Relaxed crystal structures

KBaGdWO6 (F-43m), relaxed in r2SCAN:
{"group": "F-43m", "cell": {"a": 8.402}, "sites": [["K", "4a", 0, 0, 0], ["Ba", "4b", 0.5, 0.5, 0.5], ["Gd", "4c", 0.25, 0.25, 0.25], ["W", "4d", 0.75, 0.75, 0.75], ["O", "24g", 0.5209, 0.25, 0.25]]}

Gd3InO6 (R-3), relaxed in r2SCAN:
{"group": "R-3", "cell": {"a": 9.666, "c": 11.167}, "sites": [["Gd", "18f", 0.0404, 0.2665, 0.2062], ["In", "3a", 0, 0, 0], ["In", "3b", 0, 0, 0.5], ["O", "18f", 0.0281, 0.1864, 0.8771], ["O", "18f", 0.0276, 0.2117, 0.4033]]}

Gd3InO6 (Ia-3), relaxed in r2SCAN:
{"group": "Ia-3", "cell": {"a": 10.653}, "sites": [["Gd", "24d", 0.9662, 0, 0.25], ["In", "8b", 0.25, 0.25, 0.25], ["O", "48e", 0.3873, 0.1557, 0.3777]]}

SrGd2O4 (Pnma), relaxed in r2SCAN:
{"group": "Pnma", "cell": {"a": 10.13, "b": 3.47, "c": 12.055}, "sites": [["Sr", "4c", 0.2507, 0.25, 0.1487], ["Gd", "4c", 0.4177, 0.25, 0.3888], ["Gd", "4c", 0.4255, 0.25, 0.8876], ["O", "4c", 0.0094, 0.25, 0.284], ["O", "4c", 0.1302, 0.25, 0.5185], ["O", "4c", 0.2145, 0.25, 0.8195], ["O", "4c", 0.4274, 0.25, 0.5793]]}

GdAlO3 (Pnma), relaxed in r2SCAN:
{"group": "Pnma", "cell": {"a": 5.307, "b": 7.444, "c": 5.247}, "sites": [["Gd", "4c", 0.0396, 0.25, 0.4911], ["Al", "4a", 0, 0, 0], ["O", "4c", 0.4849, 0.25, 0.5742], ["O", "8d", 0.2147, 0.5395, 0.7152]]}

Gd2Ti2O5Te2 (I4/mmm), relaxed in r2SCAN:
{"group": "I4/mmm", "cell": {"a": 3.862, "c": 27.373}, "sites": [["Gd", "4e", 0, 0, 0.365], ["Ti", "4e", 0, 0, 0.0656], ["O", "2a", 0, 0, 0], ["O", "8g", 0, 0.5, 0.0814], ["Te", "4e", 0, 0, 0.1898]]}

Gd2Ti2O5Te2 (I4/mmm), relaxed in HSE06:
{"group": "I4/mmm", "cell": {"a": 3.854, "c": 27.767}, "sites": [["Gd", "4e", 0, 0, 0.3671], ["Ti", "4e", 0, 0, 0.0643], ["O", "2a", 0, 0, 0], ["O", "8g", 0, 0.5, 0.0792], ["Te", "4e", 0, 0, 0.1858]]}

GdVO4 (I41/amd), relaxed in r2SCAN:
{"group": "I4_1/amd", "origin": 2, "cell": {"a": 7.214, "c": 6.34}, "sites": [["Gd", "4a", 0, 0.75, 0.125], ["V", "4b", 0, 0.25, 0.375], ["O", "16h", 0, 0.0676, 0.2032]]}
